Relaxed structures: Si0.6875Ge0.3125/Si0.5Ge0.5 on Si(110)

Each layer is strained to the substrate's lattice, and an alloy is one quasirandom cell.

A superlattice of the two layers (Ge52Si76), relaxed in r2SCAN:
128
Lattice="7.682 0 0 0 10.864 0 0 0 31.4116" pbc="T T T"
Si 1.944 4.055 0.939
Si 3.843 0.003 0.972
Si 7.68 0.008 0.952
Si 5.737 4.043 0.989
Si 3.845 5.398 0.955
Ge 7.678 5.416 1.01
Si 1.917 9.537 0.993
Si 5.764 9.517 0.967
Si 3.86 1.323 2.919
Si 7.662 1.338 2.881
Ge 1.921 2.708 2.906
Si 5.761 2.682 2.891
Si 0.006 6.816 2.941
Ge 3.836 6.815 2.864
Si 1.896 8.183 2.909
Si 5.787 8.174 2.903
Ge 5.803 4.064 4.834
Si 3.845 10.824 4.834
Si 1.885 4.087 4.853
Ge 3.821 5.435 4.854
Si 0.022 5.487 4.869
Si 1.937 9.479 4.864
Si 5.746 9.473 4.86
Ge 7.679 10.861 4.86
Si 0.005 1.322 6.845
Ge 3.837 1.294 6.813
Ge 1.896 2.735 6.813
Ge 5.785 2.711 6.845
Si 0.001 6.816 6.807
Si 1.901 8.181 6.83
Si 5.783 8.176 6.82
Ge 3.843 6.806 6.851
Si 1.937 4.085 8.77
Si 5.746 4.065 8.799
Si 3.844 5.411 8.777
Ge 7.68 5.457 8.78
Si 1.908 9.505 8.778
Si 5.776 9.501 8.768
Si 3.841 10.828 8.798
Si 0.002 10.86 8.771
Si 3.861 1.319 10.724
Si 7.663 1.34 10.689
Ge 1.921 2.709 10.713
Si 5.762 2.686 10.693
Si 0.005 6.82 10.739
Ge 3.839 6.817 10.694
Si 1.896 8.179 10.715
Si 5.788 8.173 10.71
Ge 5.801 4.062 12.641
Si 3.846 10.828 12.648
Ge 7.677 -0.001 12.67
Si 1.887 4.088 12.658
Ge 3.823 5.43 12.678
Si 0.022 5.481 12.66
Si 1.937 9.486 12.664
Si 5.745 9.477 12.659
Si 0.006 1.34 14.641
Ge 3.834 1.299 14.626
Ge 1.9 2.73 14.605
Ge 5.781 2.707 14.646
Si 0.003 6.818 14.594
Si 1.904 8.175 14.618
Si 5.78 8.165 14.604
Ge 3.841 6.804 14.674
Si 3.838 0.02 16.639
Ge 0.004 0.054 16.635
Ge 1.94 4.075 16.62
Ge 0 5.492 16.579
Si 3.84 5.457 16.635
Ge 1.939 9.483 16.626
Ge 5.744 9.499 16.588
Ge 5.741 4.066 16.655
Si 3.868 1.319 18.602
Si 7.655 1.377 18.612
Ge 1.934 2.702 18.629
Si 5.746 2.705 18.619
Ge 0.027 6.812 18.605
Ge 3.812 6.75 18.627
Si 1.937 8.182 18.624
Ge 5.744 8.186 18.634
Si 5.73 4.035 20.545
Si 1.95 9.526 20.536
Si 3.84 0.021 20.572
Ge 7.681 0.016 20.572
Si 1.95 4.037 20.604
Si 3.841 5.386 20.579
Ge 7.681 5.382 20.559
Si 5.73 9.527 20.6
Si 3.813 1.324 22.535
Si 0.027 1.374 22.533
Si 1.934 2.7 22.522
Ge 5.747 2.7 22.519
Ge 3.871 6.752 22.531
Ge 7.651 6.809 22.517
Ge 1.937 8.189 22.509
Si 5.742 8.188 22.514
Si 3.84 0.062 24.519
Ge 7.681 0.067 24.522
Ge 1.949 4.044 24.492
Si 3.84 5.444 24.517
Ge 7.681 5.451 24.516
Ge 1.949 9.518 24.549
Ge 5.731 9.517 24.493
Ge 5.731 4.044 24.551
Si 3.867 1.324 26.503
Si 7.654 1.377 26.511
Ge 1.934 2.703 26.527
Si 5.745 2.702 26.524
Ge 3.81 6.748 26.503
Ge 0.03 6.81 26.513
Si 1.939 8.185 26.525
Ge 5.743 8.187 26.531
Si 5.732 4.038 28.444
Si 1.95 9.518 28.444
Ge 0 0.013 28.468
Si 3.839 0.017 28.464
Si 1.949 4.037 28.505
Ge 0 5.388 28.474
Si 3.84 5.391 28.461
Si 5.731 9.522 28.505
Si 3.815 1.319 30.429
Si 0.025 1.355 30.445
Si 1.931 2.704 30.436
Ge 5.751 2.704 30.425
Ge 3.873 6.755 30.414
Ge 7.65 6.807 30.436
Ge 1.934 8.195 30.428
Si 5.746 8.198 30.436
